Relaxed structures: Fm-3m LaS(100) on P63/mmc Ti2InN(10-10)

5 cells of LaS(100) on 2 of Ti2InN(10-10), with [001] along [1-210]; the film is strained by +4.5% and −4.5% in the plane and +0.3% along its normal. The learned potential PET-MAD placed the film on the substrate, for up to three pairs of terminations. DFT then relaxed up to 6 Å on each side of the interface, with the rest of the substrate held and the rest of the film rigid, and the same atoms of each slab alone.

The interface (20 In, 20 La, 20 N, 20 S and 40 Ti atoms), relaxed in r2SCAN+rVV10:
120
Lattice="-6.1299 0 0 -3.0649 -13.9992 0 0 0 38.4" pbc="T T F"
In -6.125 -3.501 6.559
In -3.06 -3.501 6.559
Ti -4.598 -5.873 7.781
Ti -1.534 -5.873 7.781
Ti -4.591 -1.134 7.781
Ti -1.526 -1.134 7.781
N -6.13 -6.998 8.457
N -3.065 -6.998 8.457
N -6.129 -0.005 8.451
N -3.064 -0.005 8.451
In -4.597 -3.5 9.331
In -1.532 -3.5 9.331
Ti -7.661 -12.967 9.394
Ti -4.596 -12.967 9.394
Ti -7.66 -8.037 9.397
Ti -4.596 -8.037 9.397
In -6.128 -10.502 9.931
In -3.063 -10.502 9.931
Ti -6.132 -5.874 10.306
Ti -3.067 -5.874 10.306
Ti -6.129 -1.125 10.305
Ti -3.064 -1.125 10.305
N -7.662 -13.982 11.172
N -4.597 -13.982 11.172
N -7.663 -7.015 11.172
N -4.598 -7.015 11.172
Ti -6.13 -12.871 12.034
Ti -3.065 -12.871 12.034
Ti -6.129 -8.132 12.034
Ti -3.064 -8.132 12.034
In -6.13 -3.499 11.991
In -3.065 -3.499 11.991
In -7.662 -10.499 12.892
In -4.597 -10.499 12.892
Ti -4.597 -5.877 12.892
Ti -1.532 -5.877 12.892
Ti -4.597 -1.123 12.892
Ti -1.532 -1.123 12.892
N -6.13 -7 13.777
N -3.065 -7 13.777
N -3.065 0 13.777
N 0 0 13.777
Ti -7.662 -12.877 14.662
Ti -4.597 -12.877 14.662
Ti -7.662 -8.122 14.662
Ti -4.597 -8.122 14.662
In -4.597 -3.5 14.662
In -1.532 -3.5 14.662
In -6.108 -10.5 15.487
In -3.087 -10.499 15.487
Ti -6.129 -5.864 15.524
Ti -3.064 -5.864 15.524
Ti -6.13 -1.136 15.524
Ti -3.065 -1.136 15.524
N -4.597 -6.97 16.406
N -1.532 -6.981 16.398
N -4.598 -0.018 16.398
N -1.532 -0.03 16.407
Ti -6.122 -12.88 17.258
Ti -3.072 -12.88 17.258
Ti -6.122 -8.119 17.257
Ti -3.071 -8.119 17.257
In -6.129 -3.5 17.549
In -3.064 -3.5 17.547
In -7.661 -10.499 17.971
In -4.597 -10.499 18.136
Ti -4.597 -5.958 18.19
Ti -1.532 -5.918 18.166
Ti -4.596 -1.081 18.166
Ti -1.532 -1.042 18.192
N -6.123 -6.959 19.104
N -3.07 -6.959 19.105
N -6.136 -0.04 19.105
N -3.058 -0.041 19.106
Ti -7.661 -12.863 19.63
Ti -7.661 -8.135 19.629
Ti -4.597 -12.962 20.01
Ti -4.596 -8.038 20.008
In -6.227 -10.499 20.589
In -2.966 -10.499 20.585
S -4.593 -13.326 22.8
La -7.657 -13.22 22.838
La -7.655 -7.776 22.837
S -4.591 -7.67 22.799
La -4.59 -4.875 22.939
S -1.526 -4.929 22.874
S -4.591 -2.067 22.872
La -1.527 -2.121 22.93
La -4.592 -10.498 23.241
S -7.656 -10.498 23.359
S -7.657 -13.305 25.829
S -7.655 -7.691 25.828
S -4.589 -4.896 25.82
S -1.527 -2.101 25.815
La -4.594 -13.313 25.906
La -4.589 -7.684 25.906
La -1.527 -4.894 25.9
La -4.59 -2.103 25.9
S -4.59 -10.498 26.023
La -7.655 -10.498 26.091
La -7.654 -13.298 28.841
S -4.595 -13.297 28.832
S -7.66 -10.498 28.832
La -4.589 -10.498 28.841
La -7.654 -7.699 28.841
S -4.595 -7.698 28.832
La -4.589 -4.899 28.841
S -1.53 -4.898 28.832
S -4.595 -2.098 28.832
La -1.524 -2.099 28.841
La -4.597 -13.297 31.639
La -7.662 -10.497 31.639
La -4.597 -7.697 31.639
La -1.532 -4.897 31.639
La -4.597 -2.098 31.639
S -7.66 -13.296 31.905
S -4.596 -10.496 31.905
S -7.66 -7.697 31.905
S -4.596 -4.897 31.905
S -1.531 -2.097 31.905

The strained slab of Fm-3m LaS(100) alone (20 La and 20 S atoms), relaxed in r2SCAN+rVV10:
40
Lattice="-6.1299 0 0 -3.0649 -13.9992 0 0 0 22.4" pbc="T T F"
S -4.587 -13.299 6.686
S -7.652 -10.499 6.687
S -4.586 -7.699 6.686
S -1.521 -4.899 6.686
S -4.587 -2.099 6.686
La -7.652 -13.299 6.957
La -4.587 -10.499 6.957
La -7.652 -7.699 6.957
La -4.586 -4.899 6.956
La -1.523 -2.099 6.957
La -4.586 -13.299 9.719
La -7.651 -10.499 9.719
La -4.583 -7.699 9.719
La -1.52 -4.9 9.719
La -4.585 -2.1 9.719
S -7.65 -13.3 9.766
S -4.585 -10.5 9.766
S -7.647 -7.7 9.766
S -4.584 -4.9 9.766
S -1.519 -2.1 9.766
La -7.644 -13.301 12.664
S -4.586 -13.3 12.655
S -7.651 -10.5 12.655
La -4.579 -10.501 12.664
La -7.644 -7.701 12.664
S -4.586 -7.7 12.655
La -4.579 -4.901 12.664
S -1.521 -4.901 12.655
S -4.586 -2.101 12.655
La -1.514 -2.102 12.664
La -4.587 -13.3 15.461
La -7.652 -10.5 15.461
La -4.587 -7.7 15.461
La -1.522 -4.9 15.461
La -4.587 -2.1 15.461
S -7.651 -13.299 15.727
S -4.586 -10.499 15.727
S -7.651 -7.699 15.727
S -4.586 -4.899 15.727
S -1.521 -2.099 15.727
